Relaxed point defects in CaPdO3 (Pnma)

Each is one defect in a periodic cell, named by the atoms that it adds and removes. Nearby atoms may have rearranged, and its site needn't be the most stable one. Unless it was free, the lattice is the bulk crystal's, which may come from another functional.

O in place of one Pd atom (Ca16O49Pd15, charge -4), loosely relaxed in r2SCAN:
80
Lattice="0 0 10.6657 -5.606 -7.6466 5.3328 5.606 -7.6466 5.3328" pbc="T T T"
Ca -0.296 -1.825 2.463
Pd -2.779 -3.823 2.689
O 1.087 -3.386 3.667
O -1.603 -3.247 4.231
O -0.329 -5.754 4.761
Pd -0.034 -3.847 5.335
Pd -0.013 -0.052 5.35
Ca -2.633 -5.968 5.441
Ca 3.34 -6.018 5.501
O 0.15 -1.954 6.03
O 1.741 -4.31 6.288
O 1.67 -7.281 6.393
O -3.827 -7.536 6.556
O -1.24 -4.432 6.853
O -1.037 -7.372 7.074
O 4.351 -7.388 7.074
O -2.595 -9.611 7.397
O 2.995 -9.571 7.481
Ca 0.376 -5.742 7.851
Pd -2.786 -11.482 8.01
Pd -2.811 -3.862 7.969
Pd 2.805 -3.859 7.978
Ca -0.355 -9.552 8.063
Pd -2.728 -7.72 8.091
Pd 2.763 -7.669 8.112
Ca -0.395 -1.714 8.407
O -3.044 -5.782 8.559
O 2.547 -5.748 8.617
O 1.043 -3.477 8.921
O -4.516 -8.123 9.046
O 1.186 -10.911 9.083
O 1.038 -8.127 9.079
O -1.66 -10.85 9.576
O -1.725 -3.517 9.646
O -1.71 -8.086 9.828
O 3.812 -7.943 9.788
O -0.331 -13.034 9.866
O -0.218 -5.824 10.006
O 0.365 -13.968 10.635
Ca -3.256 -9.585 10.561
Ca 2.431 -9.536 10.605
Pd -0.005 -3.902 10.618
Pd -0.034 -11.301 10.662
Pd 0.019 -7.654 10.712
Ca -2.38 -5.781 10.752
Ca 3.222 -5.721 10.791
O -0.01 -2.003 10.914
O 0.3 -9.486 11.447
O -3.866 -7.295 11.621
O 1.707 -7.158 11.632
O 1.648 -11.916 11.693
O 1.688 -4.268 11.693
O -1.113 -11.945 12.291
O 4.484 -7.255 12.335
O -1.031 -7.15 12.312
O -1.107 -4.261 12.286
O -2.517 -9.602 12.696
O 3.058 -9.584 12.79
Ca 0.38 -13.622 13.04
Pd -2.735 -7.692 13.246
Ca 0.399 -5.71 13.239
Pd 2.731 -7.651 13.328
Ca -0.395 -9.596 13.549
O -2.961 -5.753 13.872
O 2.59 -5.735 13.968
O -4.323 -8.01 14.247
O 1.003 -7.96 14.284
O 1.19 -10.978 14.416
O 3.793 -7.95 14.902
O -1.738 -11.067 15.015
O -1.717 -8.082 14.991
O -0.164 -13.414 15.364
Ca 2.557 -9.522 15.929
Ca -3.381 -9.437 15.874
Pd 0.023 -11.503 15.989
Pd -0.011 -7.668 16.002
O 0.29 -9.59 16.537
O 1.687 -11.975 17.055
O -1.05 -11.933 17.681
Ca 0.466 -13.544 18.51

O in place of one Pd atom (Ca16O49Pd15, charge -3, atomic moments summing to 0.9 μB), loosely relaxed in r2SCAN:
80
Lattice="0 0 10.6657 -5.606 -7.6466 5.3328 5.606 -7.6466 5.3328" pbc="T T T"
Ca -0.289 -1.825 2.466
Pd -2.769 -3.811 2.683
O 1.09 -3.378 3.669
O -1.597 -3.25 4.228
O -0.277 -5.746 4.754
Pd -0.025 -3.833 5.337
Ca -2.531 -5.944 5.438
Pd -0.014 -0.052 5.355
Ca 3.245 -5.966 5.485
O 0.155 -1.946 6.03
O 1.731 -4.299 6.305
O 1.665 -7.273 6.401
O -3.83 -7.478 6.524
O -1.229 -4.418 6.854
O 4.363 -7.368 7.087
O -1.038 -7.348 7.061
O -2.617 -9.596 7.401
O 3.004 -9.557 7.478
Ca 0.374 -5.727 7.854
Pd -2.795 -11.478 8.006
Pd -2.804 -3.864 7.967
Pd 2.807 -3.852 7.985
Ca -0.379 -9.563 8.074
Pd -2.733 -7.696 8.073
Pd 2.761 -7.659 8.106
Ca -0.386 -1.672 8.414
O -3.028 -5.773 8.573
O 2.546 -5.739 8.622
O 1.064 -3.441 8.93
O -4.515 -8.109 9.043
O 1.159 -10.966 9.055
O 1.06 -8.158 9.074
O -1.668 -10.933 9.609
O -1.721 -3.507 9.625
O -1.694 -8.126 9.776
O 3.812 -7.938 9.786
O -0.204 -13.16 9.902
O -0.203 -5.838 10.016
Ca -3.245 -9.589 10.56
Ca 2.438 -9.547 10.593
Pd 0.005 -3.896 10.612
Pd -0.005 -11.364 10.668
Pd 0.014 -7.68 10.689
O 0.117 -14.139 10.766
Ca -2.369 -5.779 10.756
Ca 3.211 -5.727 10.798
O -0.01 -1.998 10.905
O 0.278 -9.548 11.404
O -3.862 -7.296 11.626
O 1.697 -7.184 11.624
O 1.66 -11.954 11.671
O 1.682 -4.261 11.695
O -1.113 -11.973 12.28
O 4.492 -7.26 12.347
O -1.037 -7.182 12.294
O -1.107 -4.262 12.275
O -2.538 -9.592 12.714
O 3.056 -9.587 12.786
Ca 0.379 -13.592 13.137
Ca 0.398 -5.727 13.222
Pd -2.74 -7.672 13.261
Pd 2.73 -7.658 13.324
Ca -0.401 -9.583 13.536
O -2.956 -5.735 13.876
O 2.597 -5.733 13.948
O 1.009 -7.968 14.286
O -4.328 -7.912 14.303
O 1.171 -10.992 14.39
O 3.772 -7.933 14.915
O -1.736 -11.051 15.016
O -1.704 -8.07 14.989
O -0.169 -13.405 15.402
Ca 2.548 -9.535 15.927
Ca -3.372 -9.421 15.872
Pd 0.02 -11.485 15.988
Pd -0.003 -7.665 16.002
O 0.28 -9.578 16.545
O 1.712 -11.935 17.026
O -1.062 -11.913 17.671
Ca 0.483 -13.494 18.42

Ca in place of one O atom (Ca17O47Pd16, charge +2), loosely relaxed in r2SCAN:
80
Lattice="0 0 10.6657 -5.606 -7.6466 5.3328 5.606 -7.6466 5.3328" pbc="T T T"
Ca -0.374 -1.844 2.797
O 1.165 -3.308 3.7
O -1.729 -3.387 4.395
O -0.177 -5.731 4.777
Pd 0.042 -3.797 5.318
Ca -2.406 -5.652 5.517
Ca 3.139 -5.723 5.456
O 0.234 -1.864 5.862
O -3.853 -7.379 6.18
O 1.765 -4.125 6.287
O 1.667 -7.205 6.372
O 4.387 -7.282 6.89
O -0.991 -4.136 6.94
O -1.048 -7.307 6.984
O -2.555 -9.576 7.396
O 2.972 -9.527 7.517
Pd -2.785 -7.684 7.887
O -3.059 -5.698 7.906
Pd -2.792 -11.433 8.007
Ca -0.339 -9.539 8.035
Pd 2.753 -7.619 8.02
Ca 0.313 -5.719 7.954
Pd 2.78 -3.804 8.004
Ca -0.364 -1.941 8.032
Pd 2.811 -11.412 8.083
O 2.551 -5.709 8.547
O 1.033 -11.112 8.948
O -4.571 -7.777 8.904
O 1.055 -8.026 9.039
O 1.053 -3.423 9.016
O -1.665 -10.909 9.579
O 3.865 -8.065 9.654
O -1.852 -7.725 9.73
O -1.877 -3.699 9.763
Ca -3.7 -5.81 9.913
O -0.244 -13.365 10.17
O -0.223 -5.712 10.196
Pd -0.036 -11.404 10.632
Ca -3.146 -9.495 10.577
Ca 2.377 -9.534 10.576
Pd -0.02 -0.039 10.6
Pd -0.009 -7.631 10.691
Pd 5.524 -7.63 10.651
Pd -0.009 -3.791 10.689
Ca 3.149 -5.705 10.754
O 0.153 -9.525 11.218
O 0.146 -1.901 11.221
O 1.666 -11.701 11.609
Ca -1.979 -5.691 11.601
O -3.913 -7.181 11.717
O 1.679 -7.196 11.706
O 1.709 -4.19 11.672
O 4.46 -7.146 12.264
O -1.076 -11.736 12.361
O -0.952 -7.388 12.516
O -0.952 -4.019 12.522
Ca 0.282 -13.455 12.83
O -2.633 -9.543 12.791
O 3.006 -9.497 12.755
Pd 2.755 -11.368 13.293
Pd 2.814 -7.638 13.328
Ca 0.527 -5.687 13.304
Ca -0.388 -9.554 13.435
Pd -2.791 -7.671 13.412
O -2.936 -5.721 13.929
O 2.665 -5.711 13.934
O -4.565 -8.01 14.268
O 1.22 -8.204 14.431
O -1.697 -10.985 14.948
O 3.962 -8.166 14.889
O -1.673 -8.148 14.996
O -0.27 -13.329 15.277
Ca -3.225 -9.575 15.891
Pd -0.049 -11.433 15.963
Ca 2.536 -9.551 15.99
Pd 0.019 -7.661 15.983
O 0.282 -9.568 16.516
O 1.724 -11.883 16.986
O -1.162 -11.908 17.665
Ca 0.378 -13.359 18.632

Ca in place of one O atom (Ca17O47Pd16, charge +4), loosely relaxed in r2SCAN:
80
Lattice="0 0 10.6657 -5.606 -7.6466 5.3328 5.606 -7.6466 5.3328" pbc="T T T"
Ca -0.419 -1.943 2.802
O 1.181 -3.3 3.74
O -1.756 -3.459 4.391
O -0.173 -5.737 4.779
Ca -2.468 -5.737 5.313
Pd -0.009 -3.822 5.334
Ca 3.178 -5.738 5.392
O 0.221 -1.919 5.864
O 1.733 -7.282 6.317
O 1.734 -4.191 6.316
O -4.016 -7.191 6.405
O 4.415 -7.222 6.892
O -1.213 -7.232 6.969
O -1.212 -4.242 6.968
O -2.442 -9.701 7.27
O 2.974 -9.552 7.497
Ca 0.715 -5.736 7.709
Pd -3.01 -7.959 7.909
Pd 2.784 -11.436 8.046
Pd 2.818 -7.657 8.006
Ca -0.289 -9.551 8.063
Ca -0.29 -1.923 8.064
Ca -1.753 -5.736 8.603
O 2.771 -5.737 8.555
O -4.641 -7.828 8.925
O 1.106 -11.038 9.043
O 1.041 -7.938 8.982
O 1.042 -3.536 8.981
O -1.642 -10.945 9.552
O 3.91 -8.073 9.644
O -1.881 -7.801 9.663
O -1.88 -3.672 9.663
O -0.213 -13.383 10.069
O -0.224 -5.737 10.133
Ca 2.369 -9.503 10.458
Pd -0.03 -11.468 10.644
Ca -3.129 -9.561 10.643
Pd -0.037 -7.675 10.682
Pd 5.574 -7.662 10.685
Pd -0.036 -3.799 10.682
Ca 3.169 -5.737 10.778
O 0.181 -9.574 11.252
Ca -2.409 -5.736 11.294
O 0.181 -1.899 11.251
O 1.591 -11.93 11.739
O -3.939 -7.306 11.712
O 1.651 -7.232 11.674
O 1.651 -4.243 11.675
O -1.192 -11.899 12.223
O 4.491 -7.21 12.294
O -1.073 -7.326 12.404
O -1.072 -4.147 12.404
O 3.164 -9.418 12.604
O -2.631 -9.569 12.83
Ca 0.141 -13.383 13.237
Pd 2.597 -11.161 13.241
Ca 0.393 -5.737 13.229
Pd -2.787 -11.464 13.339
Pd 2.796 -7.647 13.313
Pd 2.797 -3.826 13.313
Pd -2.823 -7.685 13.378
Ca -0.419 -9.53 13.468
O -3.014 -5.737 13.806
O 2.607 -5.736 13.876
O 0.965 -11.29 14.258
O 1.18 -8.172 14.406
O -4.501 -8.08 14.375
O 3.961 -8.173 14.886
O -1.697 -11.049 14.979
O -1.757 -8.015 15.056
O -0.178 -13.384 15.484
Ca -3.237 -9.616 15.789
Pd -0.031 -11.458 16.018
Ca 2.476 -9.56 15.976
Pd -0.011 -7.652 16
Pd 5.575 -7.653 15.977
O 0.221 -9.554 16.529
O 1.669 -11.813 17.045
O -1.114 -11.91 17.627
Ca 0.362 -13.384 18.553

Ca in place of one O atom (Ca17O47Pd16, charge +1, atomic moments summing to 0.9 μB), loosely relaxed in r2SCAN:
80
Lattice="0 0 10.6657 -5.606 -7.6466 5.3328 5.606 -7.6466 5.3328" pbc="T T T"
Ca -0.374 -1.849 2.8
O 1.154 -3.295 3.688
O -1.738 -3.389 4.397
O -0.178 -5.728 4.771
Pd 0.046 -3.797 5.311
Ca 3.144 -5.714 5.46
Ca -2.395 -5.629 5.537
O 0.222 -1.863 5.866
O -3.847 -7.377 6.173
O 1.765 -4.12 6.279
O 1.666 -7.192 6.374
O 4.388 -7.277 6.887
O -1.004 -4.129 6.923
O -1.045 -7.305 6.983
O -2.552 -9.579 7.395
O 2.971 -9.528 7.509
Pd -2.782 -7.687 7.886
O -3.052 -5.701 7.906
Ca 0.305 -5.694 7.941
Pd -2.787 -11.436 8.02
Ca -0.343 -9.562 8.017
Pd 2.751 -7.619 8.021
Pd 2.782 -3.801 8.001
Ca -0.389 -1.97 8.027
Pd 2.811 -11.415 8.083
O 2.546 -5.709 8.551
O -4.567 -7.785 8.902
O 1.038 -11.106 8.956
O 1.057 -8.044 9.041
O 1.05 -3.431 9.011
O -1.67 -10.91 9.592
O 3.863 -8.065 9.655
O -1.852 -7.739 9.732
O -1.884 -3.701 9.774
Ca -3.695 -5.806 9.91
O -0.241 -13.364 10.163
O -0.229 -5.714 10.19
Pd -0.036 -11.403 10.637
Ca -3.164 -9.506 10.569
Ca 2.383 -9.539 10.589
Pd 5.527 -7.628 10.647
Pd -0.017 -0.039 10.594
Pd -0.007 -7.632 10.691
Pd -0.009 -3.791 10.687
Ca 3.175 -5.671 10.762
O 0.159 -9.524 11.23
O 0.154 -1.9 11.222
O 1.657 -11.697 11.622
Ca -1.978 -5.689 11.605
O -3.908 -7.183 11.716
O 1.682 -7.178 11.702
O 1.713 -4.185 11.675
O 4.46 -7.142 12.259
O -1.074 -11.742 12.363
O -0.946 -7.382 12.523
O -0.952 -4.018 12.522
Ca 0.292 -13.456 12.834
O -2.624 -9.543 12.783
O 2.981 -9.495 12.772
Pd 2.706 -11.362 13.326
Pd 2.812 -7.63 13.327
Ca 0.536 -5.665 13.307
Ca -0.385 -9.567 13.45
Pd -2.792 -7.674 13.415
O -2.94 -5.724 13.939
O 2.665 -5.707 13.948
O -4.568 -8.031 14.263
O 1.22 -8.198 14.428
O 3.96 -8.171 14.889
O -1.706 -11.02 14.956
O -1.667 -8.159 14.992
O -0.257 -13.333 15.258
Pd -0.01 -11.428 15.915
Ca -3.215 -9.59 15.894
Ca 2.527 -9.562 15.98
Pd 0.025 -7.658 15.981
O 0.282 -9.565 16.506
O 1.728 -11.906 16.998
O -1.163 -11.888 17.678
Ca 0.37 -13.341 18.617

Ca in place of one O atom (Ca17O47Pd16, charge +3, atomic moments summing to 0.9 μB), loosely relaxed in r2SCAN:
80
Lattice="0 0 10.6657 -5.606 -7.6466 5.3328 5.606 -7.6466 5.3328" pbc="T T T"
Ca -0.415 -1.947 2.801
O 1.166 -3.309 3.733
O -1.757 -3.453 4.391
O -0.173 -5.737 4.766
Ca -2.451 -5.737 5.323
Pd -0.005 -3.822 5.328
Ca 3.185 -5.738 5.383
O 0.225 -1.919 5.869
O 1.742 -7.285 6.305
O 1.743 -4.188 6.304
O -4.02 -7.158 6.391
O 4.419 -7.214 6.893
O -1.194 -7.22 6.965
O -1.192 -4.256 6.965
O -2.477 -9.678 7.304
O 2.979 -9.554 7.477
Ca 0.73 -5.737 7.673
Pd -3.009 -7.878 7.911
Pd 2.78 -11.434 8.046
Pd 2.82 -7.661 8.002
Ca -0.316 -9.541 8.059
Ca -0.323 -1.935 8.061
Ca -1.682 -5.737 8.617
O 2.764 -5.737 8.557
O -4.67 -7.848 8.913
O 1.108 -11.016 9.044
O 1.039 -7.94 8.98
O 1.039 -3.535 8.978
O -1.644 -10.939 9.559
O 3.901 -8.077 9.646
O -1.881 -7.778 9.68
O -1.88 -3.698 9.681
O -0.218 -13.383 10.054
O -0.181 -5.737 10.157
Ca 2.374 -9.505 10.492
Pd -0.03 -11.47 10.64
Ca -3.14 -9.544 10.616
Pd -0.03 -7.674 10.691
Pd 5.57 -7.66 10.682
Pd -0.029 -3.801 10.691
Ca 3.167 -5.735 10.787
O 0.177 -9.579 11.253
Ca -2.405 -5.736 11.286
O 0.176 -1.895 11.252
O 1.586 -11.965 11.724
O -3.948 -7.292 11.717
O 1.665 -7.243 11.675
O 1.666 -4.228 11.677
O -1.188 -11.908 12.223
O 4.484 -7.212 12.297
O -1.072 -7.317 12.408
O -1.071 -4.156 12.408
O 3.124 -9.438 12.641
O -2.624 -9.567 12.812
Ca 0.171 -13.382 13.24
Pd 2.598 -11.25 13.245
Ca 0.414 -5.736 13.229
Pd -2.785 -11.461 13.335
Pd 2.801 -7.648 13.318
Pd 2.8 -3.819 13.321
Pd -2.826 -7.687 13.378
Ca -0.412 -9.526 13.469
O -3.025 -5.737 13.816
O 2.61 -5.733 13.882
O 0.934 -11.271 14.245
O 1.167 -8.159 14.397
O -4.501 -8.103 14.374
O 3.96 -8.177 14.892
O -1.705 -11.046 14.98
O -1.757 -8.02 15.056
O -0.189 -13.384 15.481
Ca -3.234 -9.616 15.819
Ca 2.466 -9.577 15.945
Pd -0.036 -11.461 16.014
Pd -0.005 -7.652 15.994
Pd 5.575 -7.65 15.973
O 0.226 -9.555 16.531
O 1.658 -11.828 17.051
O -1.123 -11.906 17.631
Ca 0.353 -13.383 18.539

Ca in place of one Pd atom (Ca17O48Pd15, charge -2), loosely relaxed in r2SCAN:
80
Lattice="0 0 10.6657 -5.606 -7.6466 5.3328 5.606 -7.6466 5.3328" pbc="T T T"
Ca 0.001 -0.001 0
Ca -0.385 -1.872 2.728
O 1.09 -3.399 3.671
O -1.685 -3.369 4.297
O -0.234 -5.735 4.762
Pd -0.013 -3.825 5.327
Pd 0 -0.002 5.332
Ca -2.468 -5.79 5.429
Ca 3.228 -5.754 5.438
O 0.181 -1.916 5.925
O 1.715 -7.247 6.348
O 1.707 -4.248 6.333
O -3.812 -7.291 6.49
O -1.137 -4.285 6.95
O -1.046 -7.271 7.029
O 4.383 -7.247 7.087
O -2.603 -9.555 7.424
O 2.993 -9.545 7.456
Ca 0.394 -5.723 7.864
Pd -2.74 -7.635 8.048
Pd -2.802 -3.825 7.998
Pd 2.804 -3.825 7.998
Ca -0.392 -9.545 8.101
Pd 2.77 -7.621 8.071
Ca -0.389 -1.873 8.145
O -3.006 -5.726 8.6
O 2.559 -5.717 8.628
O 1.13 -10.983 9.032
O -4.491 -8.053 9.019
O 1.062 -8.095 9.03
O 1.106 -3.418 9.017
O -1.692 -10.979 9.629
O -1.673 -3.394 9.636
O -1.693 -8.104 9.716
O 3.881 -8.039 9.698
O -0.245 -5.789 10.005
O -0.165 -13.215 10.123
Ca -3.22 -9.556 10.533
Ca 2.396 -9.541 10.543
Pd -0.01 -11.386 10.657
Pd 0 -7.648 10.664
Pd 0.013 -3.908 10.671
Ca -2.394 -5.755 10.787
Ca 3.222 -5.738 10.798
O 0.165 -2.079 11.206
O 0.248 -9.506 11.326
O -3.878 -7.258 11.63
O 1.693 -7.19 11.613
O 1.675 -11.901 11.693
O 1.694 -4.314 11.7
O -1.103 -11.879 12.312
O -1.058 -7.202 12.301
O 4.493 -7.241 12.311
O -1.127 -4.311 12.297
O -2.557 -9.579 12.703
O 3.009 -9.57 12.731
Ca 0.392 -13.423 13.183
Ca 0.394 -5.749 13.227
Pd -2.767 -7.675 13.258
Pd 2.74 -7.66 13.28
Pd -2.802 -3.824 13.331
Pd 2.804 -3.824 13.331
Ca -0.391 -9.571 13.465
O -2.991 -5.75 13.873
O 2.605 -5.74 13.905
O -4.379 -8.049 14.244
O 1.05 -8.025 14.303
O 1.139 -11.012 14.378
O 3.813 -8.001 14.839
O -1.705 -11.046 14.996
O -1.714 -8.047 14.982
O -0.18 -13.38 15.405
Ca -3.227 -9.541 15.89
Ca 2.47 -9.506 15.9
Pd 0.016 -11.471 16.001
Pd 0.001 -7.648 15.998
O 0.237 -9.561 16.567
O 1.687 -11.927 17.031
O -1.088 -11.896 17.658
Ca 0.387 -13.422 18.602

Pd in place of one O atom (Ca16O47Pd17, charge +2), loosely relaxed in r2SCAN:
80
Lattice="0 0 10.6657 -5.606 -7.6466 5.3328 5.606 -7.6466 5.3328" pbc="T T T"
Pd 2.746 -3.822 2.711
Ca -0.38 -1.875 2.794
O 1.043 -3.406 3.631
O -1.719 -3.462 4.314
O -0.169 -5.741 4.731
Pd 0 -7.635 5.343
Pd 0.008 -3.828 5.272
Ca -2.39 -5.777 5.427
Ca 3.167 -5.667 5.439
O 0.171 -1.864 5.798
O -3.905 -7.296 6.329
O 1.711 -7.217 6.334
O 1.73 -4.141 6.278
O 4.405 -7.226 6.885
O -1.003 -4.178 6.891
O -1.109 -7.2 6.979
O -2.607 -9.562 7.454
O 3.023 -9.565 7.528
Ca 0.382 -5.706 7.891
Pd -2.799 -7.67 7.998
Pd 2.791 -7.618 8.006
Pd 2.78 -3.805 7.987
Ca -0.32 -1.901 7.983
Ca -0.413 -9.559 8.176
O -2.888 -5.67 8.43
O 2.62 -5.713 8.547
O -4.543 -7.944 8.945
O 1.088 -11.091 8.987
O 1.109 -8.054 9.009
O 1.027 -3.441 8.992
O 3.902 -7.946 9.65
O -1.721 -11.073 9.668
O -1.694 -8.053 9.7
O -1.985 -3.541 9.698
O -0.227 -13.395 10.13
O -0.122 -5.774 10.105
Ca 2.463 -9.545 10.442
Ca -3.205 -9.586 10.555
Pd -0.021 -0.03 10.628
Pd 0.014 -11.471 10.656
Pd 0.09 -7.701 10.685
Pd -0.06 -3.852 10.662
Ca 3.178 -5.699 10.753
Ca -2.107 -6.137 11.088
O 0.295 -9.591 11.244
O 0.067 -1.937 11.23
O 1.67 -11.952 11.632
O 1.682 -4.162 11.624
O -3.931 -7.226 11.73
O 1.704 -7.158 11.703
O 4.48 -7.139 12.234
O -1.15 -4.344 12.296
O -1.015 -11.762 12.409
O -0.957 -7.44 12.474
O 3.053 -9.494 12.627
O -2.653 -9.558 12.766
Ca 0.35 -13.51 13.032
Pd 2.817 -11.37 13.128
Ca 0.426 -5.716 13.231
Pd 2.812 -7.649 13.292
Pd -2.789 -3.847 13.347
Ca -0.42 -9.56 13.428
Pd -2.8 -7.682 13.399
O -3.011 -5.759 13.903
O 2.59 -5.75 13.93
O -4.517 -8.071 14.336
O 1.201 -8.228 14.416
O 4.006 -8.17 14.837
O -1.779 -10.967 14.968
O -1.723 -8.086 15.052
Pd 1.886 -12.283 15.244
O 0.052 -13.213 15.385
Ca -3.285 -9.569 15.933
Pd 0.026 -15.238 15.967
Ca 2.525 -9.339 16.036
Pd -0.199 -11.288 16.092
O 0.223 -9.477 16.641
O 1.515 -11.839 17.134
O -1.266 -11.916 17.716
Ca 0.342 -13.381 18.605

Pd in place of one O atom (Ca16O47Pd17, charge +4), loosely relaxed in r2SCAN:
80
Lattice="0 0 10.6657 -5.606 -7.6466 5.3328 5.606 -7.6466 5.3328" pbc="T T T"
Pd -2.786 -3.842 2.694
Pd 2.759 -3.832 2.683
Ca -0.358 -1.893 2.795
O 1.087 -3.434 3.669
O -1.74 -3.502 4.348
O -0.177 -5.742 4.773
Pd 0.001 -3.818 5.288
Pd -0.017 -7.642 5.354
Ca -2.434 -5.814 5.398
Ca 3.155 -5.668 5.445
O 0.195 -1.86 5.773
O -3.919 -7.311 6.33
O 1.699 -7.23 6.341
O 1.737 -4.124 6.304
O 4.373 -7.233 6.849
O -1.119 -7.189 6.988
O -0.95 -4.079 6.984
O -2.592 -9.568 7.45
O 3.037 -9.563 7.565
Pd -2.725 -3.759 7.762
Ca 0.397 -5.73 7.914
Pd -2.812 -7.672 7.997
Pd 2.796 -7.619 8.002
Pd 2.78 -3.8 8.006
Ca -0.288 -1.868 7.974
Ca -0.392 -9.491 8.2
O -2.998 -5.662 8.38
O 2.635 -5.707 8.529
O -4.555 -7.933 8.937
O 1.068 -11.107 8.957
O 1.115 -8.012 9.015
O 1.037 -3.434 9.008
O -1.689 -11.052 9.626
O 3.908 -7.931 9.648
O -1.706 -8.015 9.698
O -1.983 -3.585 9.678
O -0.239 -13.4 10.126
O -0.108 -5.767 10.126
Ca 2.46 -9.522 10.424
Pd 0.014 -11.474 10.631
Ca -3.17 -9.582 10.567
Pd -0.026 -0.035 10.624
Pd 0.08 -7.694 10.685
Ca 3.131 -5.804 10.727
Pd -0.039 -3.85 10.683
Ca -2.097 -6.114 11.113
O 0.289 -9.593 11.199
O 0.061 -1.936 11.234
O 1.71 -4.153 11.609
O 1.638 -11.972 11.662
O -3.936 -7.205 11.729
O 1.682 -7.187 11.73
O 4.486 -7.17 12.248
O -1.129 -4.324 12.317
O -1.031 -11.759 12.385
O -0.966 -7.441 12.466
O 3.059 -9.516 12.608
O -2.661 -9.553 12.779
Ca 0.292 -13.529 13.027
Pd 2.817 -7.671 13.307
Ca 0.411 -5.748 13.26
Ca -0.397 -9.534 13.374
Pd -2.798 -7.683 13.391
O -2.998 -5.756 13.876
O 2.59 -5.77 13.921
O -4.511 -8.046 14.336
O 1.203 -8.238 14.434
O 4.019 -8.196 14.825
O -1.692 -10.858 14.911
O -1.743 -8.044 15.062
Pd 1.88 -12.296 15.254
O 0.049 -13.201 15.405
Ca -3.29 -9.544 15.92
Pd 0.031 -15.241 15.962
Ca 2.553 -9.332 16.068
Pd -0.277 -11.308 16.173
O 0.211 -9.488 16.626
O 1.528 -11.743 17.102
O -1.308 -12.05 17.647
Ca 0.366 -13.413 18.612

Pd in place of one O atom (Ca16O47Pd17, charge +3, atomic moments summing to 0.9 μB), loosely relaxed in r2SCAN:
80
Lattice="0 0 10.6657 -5.606 -7.6466 5.3328 5.606 -7.6466 5.3328" pbc="T T T"
Pd -2.788 -3.844 2.691
Pd 2.751 -3.826 2.688
Ca -0.367 -1.89 2.795
O 1.065 -3.426 3.645
O -1.733 -3.493 4.341
O -0.168 -5.741 4.762
Pd 0.013 -3.821 5.286
Pd -0.007 -7.64 5.352
Ca -2.412 -5.791 5.411
Ca 3.16 -5.67 5.44
O 0.189 -1.863 5.785
O -3.912 -7.304 6.326
O 1.705 -7.225 6.341
O 1.74 -4.131 6.294
O 4.387 -7.229 6.865
O -0.964 -4.116 6.95
O -1.112 -7.197 6.988
O -2.598 -9.564 7.449
O 3.03 -9.564 7.551
Ca 0.389 -5.72 7.904
Pd -2.808 -7.67 7.995
Pd 2.795 -7.618 8.006
Pd 2.782 -3.802 7.999
Ca -0.308 -1.888 7.977
Ca -0.404 -9.519 8.19
O -2.954 -5.662 8.397
O 2.628 -5.709 8.542
O -4.551 -7.937 8.938
O 1.074 -11.102 8.968
O 1.113 -8.031 9.014
O 1.039 -3.429 9.006
O -1.71 -11.06 9.639
O -1.704 -8.026 9.699
O 3.904 -7.938 9.652
O -1.982 -3.567 9.691
O -0.234 -13.401 10.122
O -0.119 -5.77 10.116
Ca 2.46 -9.538 10.432
Pd 0.008 -11.477 10.637
Ca -3.185 -9.584 10.559
Pd -0.024 -0.034 10.626
Pd 0.081 -7.697 10.685
Ca 3.157 -5.766 10.744
Pd -0.048 -3.851 10.673
Ca -2.101 -6.12 11.112
O 0.288 -9.594 11.214
O 0.065 -1.937 11.233
O 1.646 -11.962 11.642
O 1.701 -4.157 11.608
O -3.933 -7.217 11.728
O 1.686 -7.171 11.721
O 4.486 -7.163 12.244
O -1.134 -4.327 12.312
O -1.028 -11.765 12.391
O -0.961 -7.44 12.472
O 3.052 -9.503 12.617
O -2.655 -9.556 12.771
Ca 0.321 -13.518 13.027
Pd 2.842 -11.382 13.108
Pd 2.814 -7.661 13.301
Ca 0.417 -5.73 13.255
Ca -0.403 -9.545 13.394
Pd -2.799 -7.685 13.394
O -3.003 -5.758 13.887
O 2.591 -5.759 13.922
O -4.514 -8.061 14.336
O 1.202 -8.233 14.429
O 4.011 -8.184 14.832
O -1.715 -10.88 14.92
O -1.74 -8.047 15.065
Pd 1.881 -12.297 15.252
O 0.045 -13.213 15.393
Ca -3.285 -9.555 15.924
Pd 0.028 -15.242 15.964
Pd -0.238 -11.303 16.131
Ca 2.539 -9.342 16.054
O 0.218 -9.486 16.639
O 1.52 -11.797 17.119
O -1.288 -11.991 17.676
Ca 0.357 -13.399 18.604
